Relaxed structures from a DFT study of these cases:
- cleavage on the (001) plane of HfSi2 (Cmcm); C49 structure, axes c < a < b
- the (001) surface of HfSi2 (Cmcm); C49 structure, axes c < a < b, cut between atomic planes 1.82 Å apart, with Hf and Si outermost on both sides

They can include metastable forms, forms that only their symmetry keeps from distorting, and reference structures, such as a clean host or a free molecule. Many lattices were held, and may come from another functional. Learned potentials proposed many of the starting structures, and made any amorphous part.

The crystal (HfSi2), relaxed in r2SCAN with the lattice free:
{"group": "Cmcm", "cell": {"a": 3.656, "b": 14.596, "c": 3.642}, "sites": [["Hf", "4c", 0, 0.3942, 0.75], ["Si", "4c", 0, 0.053, 0.75], ["Si", "4c", 0, 0.2498, 0.25]]}

A slab (10 Hf and 20 Si atoms), relaxed in r2SCAN with the first 9 atoms held:
30
Lattice="3.6559 0 0 1.8279 7.2982 0 0 0 30.7" pbc="T T F"
Hf 3.656 1.545 13.533
Si 1.828 3.646 13.533
Si 3.656 6.525 13.533
Si 1.828 0.774 15.354
Si 3.656 3.652 15.354
Hf 1.828 5.754 15.354
Hf 3.656 1.545 17.175
Si 1.828 3.646 17.175
Si 3.656 6.525 17.175
Si 3.656 6.842 6.147
Hf 3.656 1.485 6.443
Si 3.656 3.617 8.02
Hf 1.828 5.825 7.997
Si 1.828 0.819 8.131
Si 1.828 3.669 9.773
Hf 3.656 1.546 9.938
Si 3.656 6.483 9.862
Si 1.828 0.739 11.717
Si 3.656 3.66 11.71
Hf 1.828 5.762 11.697
Si 1.828 0.799 19.02
Si 3.656 3.649 18.996
Hf 1.828 5.766 18.985
Si 1.828 3.637 20.77
Si 3.656 6.573 20.82
Hf 3.656 1.514 20.92
Hf 1.828 5.707 22.536
Si 3.656 3.673 22.663
Si 1.828 0.424 22.936
Si 1.828 2.621 23.819

A slab (10 Hf and 20 Si atoms), relaxed in r2SCAN with the first 9 atoms held:
30
Lattice="3.6559 0 0 1.8279 7.2982 0 0 0 30.7" pbc="T T F"
Hf 3.656 1.545 13.533
Si 1.828 3.646 13.533
Si 3.656 6.525 13.533
Si 1.828 0.774 15.354
Si 3.656 3.652 15.354
Hf 1.828 5.754 15.354
Hf 3.656 1.545 17.175
Si 1.828 3.646 17.175
Si 3.656 6.525 17.175
Si 1.828 3.703 6.325
Hf 3.656 1.686 6.437
Si 1.828 0.523 7.874
Si 3.656 3.701 8.014
Hf 1.828 5.746 8.139
Hf 3.656 1.519 9.854
Si 1.828 3.644 9.903
Si 3.656 6.538 9.896
Si 1.828 0.78 11.7
Si 3.656 3.65 11.683
Hf 1.828 5.763 11.721
Si 1.828 0.75 19.007
Si 3.656 3.667 18.991
Hf 1.828 5.771 18.984
Hf 3.656 1.511 20.823
Si 1.828 3.652 20.855
Si 3.656 6.548 20.868
Si 3.656 3.627 22.504
Hf 1.828 5.771 22.666
Si 1.828 0.787 22.769
Si 3.656 6.72 24.573

A slab (10 Hf and 20 Si atoms), relaxed in r2SCAN with the first 9 atoms held:
30
Lattice="3.6559 0 0 1.8279 7.2982 0 0 0 30.7" pbc="T T F"
Hf 3.656 1.545 13.533
Si 1.829 3.646 13.533
Si 3.656 6.525 13.533
Si 1.829 0.774 15.354
Si 3.656 3.652 15.354
Hf 1.829 5.754 15.354
Hf 3.656 1.545 17.175
Si 1.829 3.646 17.175
Si 3.656 6.525 17.175
Si 3.656 6.841 6.149
Hf 3.656 1.477 6.44
Si 3.656 3.616 8.006
Hf 1.829 5.829 8.001
Si 1.829 0.828 8.131
Si 1.829 3.67 9.766
Hf 3.656 1.55 9.937
Si 3.656 6.489 9.864
Si 1.829 0.744 11.717
Si 3.656 3.66 11.706
Hf 1.829 5.762 11.699
Si 1.829 0.793 18.992
Si 3.656 3.653 18.997
Hf 1.829 5.77 18.991
Hf 3.656 1.554 20.836
Si 3.656 6.612 20.827
Si 1.829 3.659 20.892
Hf 1.829 5.838 22.527
Si 3.656 3.763 22.607
Si 1.829 0.596 22.918
Si 3.656 1.727 23.853

A slab (10 Hf and 20 Si atoms), relaxed in r2SCAN with the first 9 atoms held:
30
Lattice="3.6559 0 0 1.8279 7.2982 0 0 0 30.7" pbc="T T F"
Hf 3.657 1.545 13.533
Si 1.829 3.646 13.533
Si 3.657 6.525 13.533
Si 1.829 0.774 15.354
Si 3.657 3.652 15.354
Hf 1.829 5.754 15.354
Hf 3.657 1.545 17.175
Si 1.829 3.646 17.175
Si 3.657 6.525 17.175
Si 1.829 3.693 6.334
Hf 3.657 1.67 6.439
Si 1.829 0.527 7.884
Si 3.657 3.691 8.018
Hf 1.829 5.745 8.141
Hf 3.657 1.515 9.863
Si 1.829 3.641 9.903
Si 3.657 6.539 9.897
Si 1.829 0.783 11.705
Si 3.657 3.649 11.683
Hf 1.829 5.762 11.718
Si 1.829 0.789 18.991
Si 3.657 3.654 18.997
Hf 1.829 5.769 18.99
Hf 3.657 1.552 20.833
Si 3.657 6.611 20.828
Si 1.829 3.658 20.895
Hf 1.829 5.836 22.528
Si 3.657 3.763 22.605
Si 1.829 0.593 22.919
Si 3.657 1.726 23.849

A slab (10 Hf and 20 Si atoms), relaxed in r2SCAN with the first 6 atoms held:
30
Lattice="3.6559 0 0 1.8279 7.2982 0 0 0 28.9" pbc="T T F"
Si 1.828 0.773 13.533
Si 3.656 3.652 13.533
Hf 1.828 5.753 13.533
Hf 3.656 1.544 15.354
Si 1.828 3.646 15.354
Si 3.656 6.524 15.354
Si 1.828 0.511 6.11
Si 3.656 3.681 6.305
Hf 1.828 5.774 6.346
Hf 3.656 1.487 7.99
Si 1.828 3.635 7.983
Si 3.656 6.522 8.081
Si 1.828 0.781 9.866
Si 3.656 3.628 9.862
Hf 1.828 5.747 9.899
Hf 3.656 1.53 11.705
Si 1.828 3.636 11.687
Si 3.656 6.536 11.707
Si 1.828 0.762 17.181
Si 3.656 3.661 17.2
Hf 1.828 5.767 17.183
Hf 3.656 1.551 18.989
Si 1.828 3.67 19.026
Si 3.656 6.516 19.021
Si 1.828 0.776 20.807
Si 3.656 3.662 20.905
Hf 1.828 5.81 20.897
Hf 3.656 1.524 22.542
Si 1.828 3.617 22.583
Si 3.656 6.787 22.778

The crystal (HfSi2), relaxed in PBEsol with the lattice free:
{"group": "Cmcm", "cell": {"a": 3.654, "b": 14.371, "c": 3.639}, "sites": [["Hf", "4c", 0, 0.1048, 0.25], ["Si", "4c", 0, 0.2502, 0.75], ["Si", "4c", 0, 0.4449, 0.25]]}

The crystal (HfSi2), relaxed in RPBE with the lattice free:
{"group": "Cmcm", "cell": {"a": 3.704, "b": 14.72, "c": 3.676}, "sites": [["Hf", "4c", 0, 0.1058, 0.75], ["Si", "4c", 0, 0.2503, 0.25], ["Si", "4c", 0, 0.4462, 0.75]]}

A slab (20 Hf and 40 Si atoms), relaxed in r2SCAN with the first 12 atoms held:
60
Lattice="7.3118 0 0 1.8279 7.2982 0 0 0 28.9" pbc="T T F"
Si 1.828 0.774 13.533
Si 5.484 0.774 13.533
Si 3.656 3.652 13.533
Si 7.312 3.652 13.533
Hf 1.828 5.754 13.533
Hf 5.484 5.754 13.533
Hf 3.656 1.545 15.354
Hf 7.312 1.545 15.354
Si 1.828 3.646 15.354
Si 5.484 3.646 15.354
Si 3.656 6.525 15.354
Si 7.312 6.525 15.354
Si 1.827 0.512 6.111
Si 5.483 0.512 6.111
Si 3.656 3.684 6.314
Si 7.312 3.684 6.314
Hf 1.827 5.773 6.349
Hf 5.482 5.773 6.349
Hf 3.658 1.487 7.992
Hf 7.314 1.487 7.992
Si 1.826 3.634 7.99
Si 5.482 3.634 7.99
Si 3.656 6.524 8.082
Si 7.312 6.524 8.082
Si 1.829 0.783 9.867
Si 5.485 0.783 9.867
Si 3.657 3.629 9.869
Si 7.312 3.629 9.869
Hf 1.829 5.749 9.903
Hf 5.485 5.749 9.903
Hf 3.657 1.528 11.709
Hf 7.313 1.528 11.709
Si 1.826 3.64 11.692
Si 5.482 3.64 11.692
Si 3.658 6.537 11.707
Si 7.314 6.537 11.707
Si 1.826 0.761 17.18
Si 5.482 0.761 17.18
Si 3.658 3.659 17.196
Si 7.313 3.659 17.196
Hf 1.827 5.77 17.178
Hf 5.482 5.77 17.178
Hf 3.655 1.549 18.984
Hf 7.311 1.549 18.984
Si 1.827 3.669 19.019
Si 5.483 3.669 19.019
Si 3.655 6.516 19.02
Si 7.311 6.516 19.02
Si 1.828 0.774 20.805
Si 5.484 0.774 20.805
Si 3.658 3.664 20.898
Si 7.314 3.664 20.898
Hf 1.825 5.811 20.895
Hf 5.481 5.811 20.895
Hf 3.657 1.525 22.539
Hf 7.313 1.525 22.539
Si 1.828 3.615 22.573
Si 5.484 3.615 22.573
Si 3.657 6.786 22.776
Si 7.313 6.786 22.776

A slab (20 Hf and 40 Si atoms), relaxed in r2SCAN with the first 18 atoms held:
60
Lattice="7.3118 0 0 1.8279 7.2982 0 0 0 30.7" pbc="T T F"
Hf 3.656 1.545 13.533
Hf 7.312 1.545 13.533
Si 1.828 3.646 13.533
Si 5.484 3.646 13.533
Si 3.656 6.525 13.533
Si 7.312 6.525 13.533
Si 1.828 0.774 15.354
Si 5.484 0.774 15.354
Si 3.656 3.652 15.354
Si 7.312 3.652 15.354
Hf 1.828 5.754 15.354
Hf 5.484 5.754 15.354
Hf 3.656 1.545 17.175
Hf 7.312 1.545 17.175
Si 1.828 3.646 17.175
Si 5.484 3.646 17.175
Si 3.656 6.525 17.175
Si 7.312 6.525 17.175
Si 7.315 6.762 6.152
Si 1.822 3.561 6.33
Hf 3.726 1.545 6.425
Hf 7.24 1.553 6.411
Si 5.49 3.621 6.352
Si 1.828 0.552 7.923
Si 7.315 3.644 8.014
Si 3.651 3.672 7.977
Hf 1.785 5.76 8.033
Si 5.487 0.758 8.134
Hf 5.53 5.764 8.051
Hf 3.633 1.526 9.892
Hf 7.335 1.519 9.902
Si 1.83 3.648 9.877
Si 5.494 3.643 9.894
Si 3.654 6.529 9.859
Si 7.318 6.509 9.907
Si 1.831 0.755 11.718
Si 5.481 0.78 11.713
Si 3.654 3.648 11.682
Si 7.313 3.648 11.688
Hf 1.834 5.758 11.705
Hf 5.479 5.756 11.707
Si 1.839 0.783 18.998
Si 5.468 0.781 19
Si 3.649 3.633 19.004
Si 7.305 3.655 18.993
Hf 1.822 5.753 18.984
Hf 5.487 5.762 18.992
Hf 7.309 1.517 20.812
Si 3.644 6.569 20.803
Si 7.331 6.578 20.813
Hf 3.656 1.521 20.903
Si 1.83 3.641 20.88
Si 5.478 3.64 20.891
Hf 1.842 5.781 22.531
Hf 5.466 5.802 22.502
Si 3.642 3.695 22.573
Si 7.312 3.738 22.589
Si 5.428 0.55 22.85
Si 1.883 0.568 22.837
Si 7.322 1.668 23.762

A slab (20 Hf and 40 Si atoms), relaxed in r2SCAN with the first 12 atoms held:
60
Lattice="3.6559 0 0 0 14.5964 0 0 0 28.9" pbc="T T F"
Si 1.828 0.774 13.533
Si 0 3.652 13.533
Hf 1.828 5.754 13.533
Si 0 8.072 13.533
Si 1.828 10.95 13.533
Hf 0 13.052 13.533
Hf 0 1.545 15.354
Si 1.828 3.646 15.354
Si 0 6.525 15.354
Hf 1.828 8.843 15.354
Si 0 10.944 15.354
Si 1.828 13.823 15.354
Si 1.828 0.511 6.108
Si 0 7.809 6.108
Si 0 3.681 6.305
Hf 1.828 5.774 6.344
Si 1.828 10.979 6.305
Hf 0 13.072 6.344
Hf 0 1.487 7.99
Si 1.828 3.637 7.985
Hf 1.828 8.786 7.99
Si 0 10.935 7.985
Si 0 6.522 8.08
Si 1.828 13.82 8.08
Si 1.828 0.778 9.866
Si 0 3.628 9.86
Hf 1.828 5.747 9.898
Si 0 8.076 9.866
Si 1.828 10.926 9.86
Hf 0 13.045 9.898
Hf 0 1.53 11.705
Si 1.828 3.636 11.689
Si 0 6.534 11.707
Hf 1.828 8.828 11.705
Si 0 10.935 11.689
Si 1.828 13.833 11.707
Si 1.828 0.764 17.18
Si 0 3.662 17.198
Hf 1.828 5.768 17.182
Si 0 8.062 17.18
Si 1.828 10.96 17.198
Hf 0 13.066 17.182
Hf 0 1.552 18.989
Si 1.828 3.67 19.027
Si 0 6.52 19.021
Hf 1.828 8.85 18.989
Si 0 10.968 19.027
Si 1.828 13.818 19.021
Si 1.828 0.776 20.808
Si 0 8.074 20.808
Si 0 3.662 20.902
Hf 1.828 5.811 20.897
Si 1.828 10.96 20.902
Hf 0 13.109 20.897
Hf 0 1.525 22.544
Hf 1.828 8.823 22.544
Si 1.828 3.617 22.582
Si 0 10.915 22.582
Si 0 6.788 22.779
Si 1.828 14.086 22.779

A slab (20 Hf and 40 Si atoms), relaxed in r2SCAN with the first 12 atoms held:
60
Lattice="3.6559 0 0 0 14.5964 0 0 0 28.9" pbc="T T F"
Si 1.828 0.773 13.533
Si 0 3.652 13.533
Hf 1.828 5.753 13.533
Si 0 8.072 13.533
Si 1.828 10.95 13.533
Hf 0 13.052 13.533
Hf 0 1.544 15.354
Si 1.828 3.646 15.354
Si 0 6.524 15.354
Hf 1.828 8.843 15.354
Si 0 10.944 15.354
Si 1.828 13.822 15.354
Si 1.828 0.401 5.991
Si 1.828 2.694 6.027
Si 1.828 10.975 6.347
Si 1.828 6.647 6.38
Hf 0 13.042 6.362
Hf 0 4.572 6.744
Si 0 6.987 7.788
Hf 0 1.429 8.001
Si 0 10.96 8.009
Si 1.828 13.798 8.103
Hf 1.828 8.92 8.155
Si 1.828 3.397 8.314
Hf 1.828 5.762 9.707
Si 1.828 0.772 9.883
Si 0 3.657 9.904
Si 0 8.075 9.897
Si 1.828 10.987 9.938
Hf 0 13.084 9.939
Hf 0 1.554 11.7
Si 1.828 3.668 11.73
Si 0 6.493 11.656
Hf 1.828 8.82 11.724
Si 0 10.941 11.703
Si 1.828 13.833 11.731
Si 1.828 0.763 17.156
Si 0 3.655 17.184
Hf 1.828 5.776 17.163
Si 0 8.103 17.231
Si 1.828 10.928 17.157
Hf 0 13.042 17.187
Hf 0 1.512 18.948
Si 1.828 3.609 18.95
Si 0 6.521 18.99
Si 0 10.939 18.983
Si 1.828 13.824 19.004
Hf 1.828 8.834 19.18
Si 1.828 11.199 20.573
Hf 1.828 5.676 20.732
Si 1.828 0.797 20.784
Si 0 3.636 20.878
Hf 0 13.167 20.886
Si 0 7.609 21.099
Hf 0 10.024 22.143
Hf 0 1.554 22.525
Si 1.828 3.621 22.54
Si 1.828 7.948 22.507
Si 1.828 11.902 22.86
Si 1.828 14.195 22.896
